Relaxed structures from a DFT study of Mo((CH3)3CN)2(CH3NCH2)(N(CH3)2) adsorbed on Mo(110) precovered with 24.0 B per nm²

They can include metastable forms and reference structures, such as a clean host or a free molecule. Learned potentials proposed many of the starting structures, and made any amorphous part.

A slab (B42C12H29Mo101N4), relaxed in rev-vdW-DF2 with the first 50 atoms held:
188
Lattice="13.6343 0 0 -4.5448 12.8545 0 0 0 27.5" pbc="T T F"
Mo 0 0 6
Mo 2.727 0 6
Mo 5.454 0 6
Mo 8.181 0 6
Mo 10.907 0 6
Mo -0.909 2.571 6
Mo 1.818 2.571 6
Mo 4.545 2.571 6
Mo 7.272 2.571 6
Mo 9.998 2.571 6
Mo -1.818 5.142 6
Mo 0.909 5.142 6
Mo 3.636 5.142 6
Mo 6.363 5.142 6
Mo 9.089 5.142 6
Mo -2.727 7.713 6
Mo 0 7.713 6
Mo 2.727 7.713 6
Mo 5.454 7.713 6
Mo 8.181 7.713 6
Mo -3.636 10.284 6
Mo -0.909 10.284 6
Mo 1.818 10.284 6
Mo 4.545 10.284 6
Mo 7.272 10.284 6
Mo 0.909 1.286 8.226
Mo 3.636 1.286 8.226
Mo 6.363 1.286 8.226
Mo 9.089 1.286 8.226
Mo 11.816 1.286 8.226
Mo 0 3.856 8.226
Mo 2.727 3.856 8.226
Mo 5.454 3.856 8.226
Mo 8.181 3.856 8.226
Mo 10.907 3.856 8.226
Mo -0.909 6.427 8.226
Mo 1.818 6.427 8.226
Mo 4.545 6.427 8.226
Mo 7.272 6.427 8.226
Mo 9.999 6.427 8.226
Mo -1.818 8.998 8.226
Mo 0.909 8.998 8.226
Mo 3.636 8.998 8.226
Mo 6.363 8.998 8.226
Mo 9.089 8.998 8.226
Mo -2.727 11.569 8.226
Mo 0 11.569 8.226
Mo 2.727 11.569 8.226
Mo 5.454 11.569 8.226
Mo 8.181 11.569 8.226
Mo 8.241 0.035 10.287
Mo 2.777 0.099 10.347
Mo 9.048 5.099 10.329
Mo 7.215 2.539 10.402
Mo 10.033 2.547 10.41
Mo 12.684 2.514 10.433
Mo 11.792 5.117 10.374
Mo 6.362 5.154 10.435
Mo -2.7 7.791 10.383
Mo 1.778 10.206 10.426
Mo 0.017 -0.001 10.53
Mo 1.807 2.601 10.486
Mo 4.543 2.582 10.492
Mo 0.869 5.136 10.469
Mo 3.642 5.141 10.479
Mo -0.038 7.669 10.499
Mo 2.713 7.687 10.509
Mo 5.465 7.737 10.518
Mo 8.143 7.765 10.458
Mo 4.616 10.219 10.486
Mo -3.613 10.327 10.502
Mo -0.868 10.304 10.493
Mo 0.893 12.846 10.488
Mo 6.397 12.806 10.54
Mo 7.295 10.29 10.596
Mo 2.952 11.613 12.224
Mo 9.972 6.451 12.291
Mo 8.151 3.695 12.496
Mo -0.233 3.813 12.523
Mo -2.345 11.934 12.488
Mo 9.12 1.296 12.589
Mo 5.42 3.849 12.729
Mo 10.666 3.935 12.73
Mo 7.349 6.274 12.682
Mo 4.61 6.481 12.693
Mo 6.523 1.12 12.763
Mo 11.738 1.229 12.812
Mo 0.94 1.365 12.766
Mo 3.797 1.381 12.842
Mo 2.636 3.901 12.766
Mo -1.08 6.311 12.774
Mo 1.848 6.323 12.772
Mo 0.739 8.732 12.803
Mo 3.432 8.983 12.838
Mo -1.954 9.209 12.809
Mo 6.39 8.937 12.945
Mo 9.056 8.93 12.897
Mo 8.412 11.581 12.907
Mo 0.28 11.373 12.995
Mo 5.545 11.475 13.076
B 1.987 10.384 13.865
B 8.995 5.217 14.016
B -3.361 10.655 14.002
B 10.927 7.447 14.096
B 3.753 12.659 14.075
B 6.908 2.856 14.161
B 11.822 3.006 14.339
B 7.29 4.494 14.35
B 3.554 10.898 14.334
B 2.106 12.074 14.33
B -3.59 12.369 14.329
B -0.346 2.165 14.38
B 0.975 3.323 14.388
B -1.568 4.712 14.443
B 4.232 4.935 14.43
B 0.209 5.055 14.408
B 10.648 5.734 14.392
B 9.258 6.934 14.437
B 7.801 7.831 14.393
B -1.011 7.911 14.383
B 4.865 9.813 14.421
B -1.609 10.848 14.389
B 5.207 0.313 14.455
B 13.163 0.406 14.508
B 2.296 0.653 14.512
B 5.381 2.121 14.482
B 10.28 2.247 14.451
B 2.415 2.382 14.495
B 4.009 3.162 14.514
B 5.942 5.474 14.461
B 0.359 6.826 14.477
B 3.342 7.149 14.532
B 6.233 7.205 14.493
B 4.8 8.132 14.508
B -0.93 12.526 14.477
B 9.899 0.457 14.611
B -0.527 9.598 14.634
B 1.836 7.742 14.687
B 7 12.324 14.707
B 4.778 6.488 15.118
B 0.407 8.371 15.229
B -0.517 3.679 15.435
N 10.036 1.488 15.778
H 7.985 10.015 15.955
H 7.236 1.622 16.077
H 8.572 3.835 16.143
Mo 12.14 1.405 16.165
N 7.072 11.907 16.172
H 9.136 11.336 16.273
H 5.655 10.364 16.419
C 8.147 10.946 16.524
H 4.971 11.994 16.561
H 1.473 1.273 16.736
N -0.721 3.207 16.802
H 1.509 4.849 16.824
C 5.847 11.387 16.799
H 10.17 3.871 16.937
H -0.84 5.882 16.938
H 7.812 0.227 17.025
C 7.797 1.325 16.97
C 9.197 1.923 16.983
C 9.153 3.451 16.99
C 1.057 0.786 17.624
H 8.103 10.706 17.595
H 1.886 3.378 17.748
N -0.218 0.642 17.759
H 7.244 1.704 17.843
C 1.3 4.31 17.759
H 8.673 3.806 17.915
C -0.205 4.024 17.93
C -0.97 5.368 17.9
H 5.973 11.316 17.891
H 11.588 5.209 18.063
C 9.91 1.478 18.266
H 10.941 1.872 18.313
H 1.75 0.394 18.381
H 9.926 0.392 18.392
H 1.656 4.933 18.595
H -0.589 6.029 18.694
H 7.503 12.261 18.79
C 12.933 0.014 18.991
H 9.378 1.911 19.127
C -0.434 3.393 19.306
H 12.152 3.09 19.441
H 9.17 12.242 19.447
H 0.224 2.533 19.479
H 12.641 0.799 19.704
H -0.205 4.139 20.081

A slab (B42C12H29Mo101N4), relaxed in rev-vdW-DF2 with the first 50 atoms held:
188
Lattice="13.6343 0 0 -4.5448 12.8545 0 0 0 27.5" pbc="T T F"
Mo 0 0 6
Mo 2.727 0 6
Mo 5.454 0 6
Mo 8.181 0 6
Mo 10.907 0 6
Mo -0.909 2.571 6
Mo 1.818 2.571 6
Mo 4.545 2.571 6
Mo 7.272 2.571 6
Mo 9.998 2.571 6
Mo -1.818 5.142 6
Mo 0.909 5.142 6
Mo 3.636 5.142 6
Mo 6.363 5.142 6
Mo 9.089 5.142 6
Mo -2.727 7.713 6
Mo 0 7.713 6
Mo 2.727 7.713 6
Mo 5.454 7.713 6
Mo 8.181 7.713 6
Mo -3.636 10.284 6
Mo -0.909 10.284 6
Mo 1.818 10.284 6
Mo 4.545 10.284 6
Mo 7.272 10.284 6
Mo 0.909 1.286 8.226
Mo 3.636 1.286 8.226
Mo 6.363 1.286 8.226
Mo 9.089 1.286 8.226
Mo 11.816 1.286 8.226
Mo 0 3.856 8.226
Mo 2.727 3.856 8.226
Mo 5.454 3.856 8.226
Mo 8.181 3.856 8.226
Mo 10.907 3.856 8.226
Mo -0.909 6.427 8.226
Mo 1.818 6.427 8.226
Mo 4.545 6.427 8.226
Mo 7.272 6.427 8.226
Mo 9.999 6.427 8.226
Mo -1.818 8.998 8.226
Mo 0.909 8.998 8.226
Mo 3.636 8.998 8.226
Mo 6.363 8.998 8.226
Mo 9.089 8.998 8.226
Mo -2.727 11.569 8.226
Mo 0 11.569 8.226
Mo 2.727 11.569 8.226
Mo 5.454 11.569 8.226
Mo 8.181 11.569 8.226
Mo 8.24 0.038 10.281
Mo 9.043 5.102 10.328
Mo 2.778 0.09 10.375
Mo 7.211 2.545 10.409
Mo 12.699 2.53 10.409
Mo 10.025 2.554 10.385
Mo 6.363 5.149 10.447
Mo 11.789 5.128 10.364
Mo -2.701 7.793 10.388
Mo 1.774 10.203 10.427
Mo 1.821 2.59 10.489
Mo 4.543 2.581 10.501
Mo 0.876 5.138 10.473
Mo 3.645 5.138 10.489
Mo -0.039 7.672 10.503
Mo 2.713 7.683 10.513
Mo 5.466 7.734 10.522
Mo 8.138 7.765 10.461
Mo 4.616 10.21 10.486
Mo -3.619 10.33 10.513
Mo -0.872 10.309 10.499
Mo -4.52 12.846 10.52
Mo 6.392 12.799 10.495
Mo 0.893 12.85 10.492
Mo 7.303 10.288 10.596
Mo 2.948 11.614 12.216
Mo 9.962 6.449 12.29
Mo 9.126 1.299 12.547
Mo 8.164 3.685 12.523
Mo -0.196 3.83 12.505
Mo -2.384 11.926 12.516
Mo 11.798 1.287 12.645
Mo 5.426 3.838 12.749
Mo 10.699 3.938 12.667
Mo 7.349 6.263 12.689
Mo 4.613 6.476 12.701
Mo 6.53 1.12 12.786
Mo 0.936 1.391 12.779
Mo 2.635 3.906 12.786
Mo -1.079 6.314 12.773
Mo 1.848 6.331 12.781
Mo 0.735 8.739 12.809
Mo -1.959 9.224 12.824
Mo 3.786 1.387 12.864
Mo 6.405 8.925 12.946
Mo 9.062 8.937 12.917
Mo 3.428 8.986 12.854
Mo 8.381 11.595 12.938
Mo 0.271 11.386 12.999
Mo 5.549 11.473 13.026
B 1.995 10.402 13.862
B 8.997 5.211 14.039
B 10.927 7.446 14.097
B -3.38 10.679 14.053
B 3.789 12.666 14.065
B 10.292 2.188 14.232
B 6.911 2.854 14.21
B 3.573 10.916 14.324
B 2.126 12.09 14.331
B 10.037 0.512 14.427
B -0.429 2.145 14.408
B 11.74 2.978 14.382
B 0.926 3.283 14.445
B 7.314 4.486 14.398
B -1.594 4.688 14.399
B 4.239 4.929 14.439
B 0.174 5.023 14.436
B 10.647 5.734 14.378
B 9.266 6.936 14.445
B 7.808 7.828 14.405
B -1.012 7.906 14.386
B 4.877 9.822 14.395
B -1.607 10.854 14.414
B -3.652 12.41 14.371
B 5.207 0.315 14.471
B 13.06 0.434 14.476
B 2.276 0.646 14.53
B 5.382 2.119 14.516
B 2.395 2.378 14.515
B 4 3.155 14.531
B 5.951 5.467 14.477
B 0.352 6.807 14.494
B 3.349 7.163 14.54
B 6.239 7.2 14.5
B 4.811 8.137 14.503
B -0.936 12.528 14.492
B 1.831 7.731 14.687
B -0.536 9.594 14.654
B 6.939 12.438 14.839
B 4.78 6.489 15.121
B 0.404 8.365 15.233
B -0.585 3.64 15.433
H 7.95 10.044 16.073
H 7.765 1.436 16.195
N 6.961 11.892 16.249
Mo 11.619 1.52 16.378
H 9.036 11.416 16.374
H 4.863 11.969 16.492
H 5.574 10.333 16.578
C 8.061 10.991 16.632
H 1.075 1.299 16.756
N -1.021 3.253 16.782
H -1.189 5.995 16.785
H 8.649 3.794 16.866
C 5.72 11.395 16.853
H 1.087 4.971 17.07
C 7.768 1.197 17.267
H 7.846 0.109 17.391
N 10.181 1.669 17.355
H 11.012 5.285 17.559
C 0.694 0.827 17.668
H 6.802 1.523 17.681
C -1.548 5.479 17.685
H 8.02 10.763 17.706
N 13.069 0.764 17.892
C 8.655 3.457 17.913
C -0.772 4.165 17.923
C 8.905 1.938 17.986
C 0.736 4.478 17.989
H 5.769 11.461 17.952
H 1.324 3.558 18.129
H 1.415 0.397 18.378
H 7.672 3.685 18.353
H 9.426 4.012 18.463
H -1.406 6.157 18.542
H 0.939 5.153 18.835
H 7.302 12.252 18.925
C 12.598 0.164 19.137
H 11.408 3.163 19.2
C -1.209 3.571 19.264
C 8.987 1.467 19.45
H 9.196 0.388 19.501
H -0.522 2.781 19.593
H 12.11 0.94 19.741
H 8.886 12.576 19.705
H 8.02 1.654 19.938
H 9.765 2.009 20.006
H -1.2 4.356 20.033

A slab (B42C12H29Mo101N4), relaxed in rev-vdW-DF2 with the first 50 atoms held:
188
Lattice="13.6343 0 0 -4.5448 12.8545 0 0 0 27.5" pbc="T T F"
Mo 0 0 6
Mo 2.727 0 6
Mo 5.454 0 6
Mo 8.181 0 6
Mo 10.907 0 6
Mo -0.909 2.571 6
Mo 1.818 2.571 6
Mo 4.545 2.571 6
Mo 7.272 2.571 6
Mo 9.998 2.571 6
Mo -1.818 5.142 6
Mo 0.909 5.142 6
Mo 3.636 5.142 6
Mo 6.363 5.142 6
Mo 9.089 5.142 6
Mo -2.727 7.713 6
Mo 0 7.713 6
Mo 2.727 7.713 6
Mo 5.454 7.713 6
Mo 8.181 7.713 6
Mo -3.636 10.284 6
Mo -0.909 10.284 6
Mo 1.818 10.284 6
Mo 4.545 10.284 6
Mo 7.272 10.284 6
Mo 0.909 1.286 8.226
Mo 3.636 1.286 8.226
Mo 6.363 1.286 8.226
Mo 9.089 1.286 8.226
Mo 11.816 1.286 8.226
Mo 0 3.856 8.226
Mo 2.727 3.856 8.226
Mo 5.454 3.856 8.226
Mo 8.181 3.856 8.226
Mo 10.907 3.856 8.226
Mo -0.909 6.427 8.226
Mo 1.818 6.427 8.226
Mo 4.545 6.427 8.226
Mo 7.272 6.427 8.226
Mo 9.999 6.427 8.226
Mo -1.818 8.998 8.226
Mo 0.909 8.998 8.226
Mo 3.636 8.998 8.226
Mo 6.363 8.998 8.226
Mo 9.089 8.998 8.226
Mo -2.727 11.569 8.226
Mo 0 11.569 8.226
Mo 2.727 11.569 8.226
Mo 5.454 11.569 8.226
Mo 8.181 11.569 8.226
Mo 8.228 0.015 10.278
Mo 9.052 5.117 10.3
Mo 2.776 0.1 10.371
Mo 7.198 2.562 10.388
Mo 10.041 2.553 10.374
Mo 11.811 5.125 10.376
Mo -2.698 7.794 10.386
Mo 8.144 7.768 10.44
Mo 1.791 10.198 10.44
Mo -0.002 0.005 10.547
Mo 12.689 2.525 10.451
Mo 1.802 2.605 10.503
Mo 4.545 2.593 10.52
Mo 0.871 5.132 10.488
Mo 3.646 5.128 10.491
Mo 6.355 5.142 10.454
Mo -0.029 7.679 10.509
Mo 2.715 7.676 10.515
Mo 5.457 7.725 10.509
Mo 4.616 10.207 10.48
Mo -3.619 10.335 10.506
Mo -0.871 10.314 10.495
Mo 0.897 12.842 10.471
Mo 6.394 12.807 10.51
Mo 7.302 10.289 10.579
Mo 2.965 11.606 12.247
Mo 9.961 6.456 12.291
Mo 9.057 1.327 12.472
Mo 8.212 3.715 12.479
Mo -2.39 11.924 12.506
Mo -0.27 3.777 12.643
Mo 10.7 3.962 12.644
Mo 7.341 6.259 12.646
Mo 6.491 1.119 12.691
Mo 4.606 6.442 12.695
Mo 11.688 1.234 12.837
Mo 0.924 1.38 12.766
Mo 3.76 1.385 12.833
Mo 2.653 3.916 12.77
Mo 1.844 6.337 12.773
Mo -1.074 6.35 12.764
Mo 0.73 8.759 12.817
Mo -1.947 9.237 12.818
Mo 5.532 3.787 12.903
Mo 6.435 8.868 12.889
Mo 9.076 8.937 12.891
Mo 8.373 11.564 12.922
Mo 3.369 9.023 12.986
Mo 0.255 11.39 12.979
Mo 5.519 11.431 12.989
B 2.017 10.471 13.918
B 8.986 5.248 14.039
B -3.38 10.668 14.039
B 10.937 7.48 14.09
B 3.8 12.695 14.108
B 10.001 0.451 14.194
B 2.071 12.186 14.23
B 7.104 2.746 14.331
B 7.344 4.556 14.291
B 4.971 9.786 14.26
B 13.076 0.411 14.428
B 10.087 2.278 14.408
B 11.732 2.999 14.364
B 4.242 4.927 14.421
B 0.197 5.11 14.428
B 10.645 5.784 14.396
B 7.823 7.829 14.393
B -1.004 7.932 14.386
B 4.837 8.091 14.409
B -1.611 10.863 14.409
B -3.66 12.393 14.353
B 5.19 0.349 14.46
B 2.269 0.636 14.507
B -0.445 2.123 14.463
B 5.347 2.08 14.452
B 2.436 2.36 14.518
B 0.99 3.228 14.487
B 4 3.152 14.515
B -1.638 4.734 14.466
B 5.957 5.465 14.47
B 0.363 6.848 14.5
B 9.286 6.973 14.456
B 3.353 7.154 14.538
B 6.261 7.186 14.491
B -0.944 12.528 14.48
B -0.519 9.622 14.65
B 1.849 7.769 14.673
B 3.615 10.893 14.705
B 6.913 12.505 14.823
B -0.5 3.683 15.126
B 4.785 6.481 15.117
B 0.408 8.392 15.235
C 7.799 2.345 15.736
N 9.32 2.301 15.782
H 8.864 10.667 15.947
H 7.396 1.35 16.035
N 3.692 11.053 16.303
N 6.714 12.32 16.309
Mo 9.443 0.097 16.38
H 9.777 4.299 16.353
H 7.474 3.029 16.534
H 1.826 12.086 16.548
H 5.367 9.769 16.621
H 0.29 0.289 16.701
H 1.741 10.315 16.727
C 9.85 3.278 16.761
H 3.765 9 16.85
H 7.583 9.77 16.784
C 8.339 10.562 16.901
C 2.353 11.207 16.942
H 10.903 3.054 16.98
C 4.351 9.921 17.007
C 7.696 11.879 17.356
C 13.29 0.127 17.579
H 9.268 3.224 17.686
H 9.068 10.234 17.658
H 12.794 1.077 17.834
H 2.486 11.317 18.024
N 9.033 0.444 18.076
H 4.389 10.141 18.084
H -4.241 12.692 18.422
H 6.494 1.086 18.615
H 6.217 10.882 18.63
H 7.37 2.635 18.675
C 7.015 11.629 18.703
H 6.599 12.553 19.114
C 7.22 1.677 19.191
C 8.544 0.91 19.361
H 7.774 11.249 19.402
H 9.84 2.688 19.478
H 2.937 11.906 19.856
C 9.587 1.801 20.069
H 6.787 1.891 20.18
H 10.513 1.246 20.27
H 4.658 11.91 20.329
C 3.753 12.525 20.251
H 9.176 2.138 21.032
H 8.013 0.002 21.26
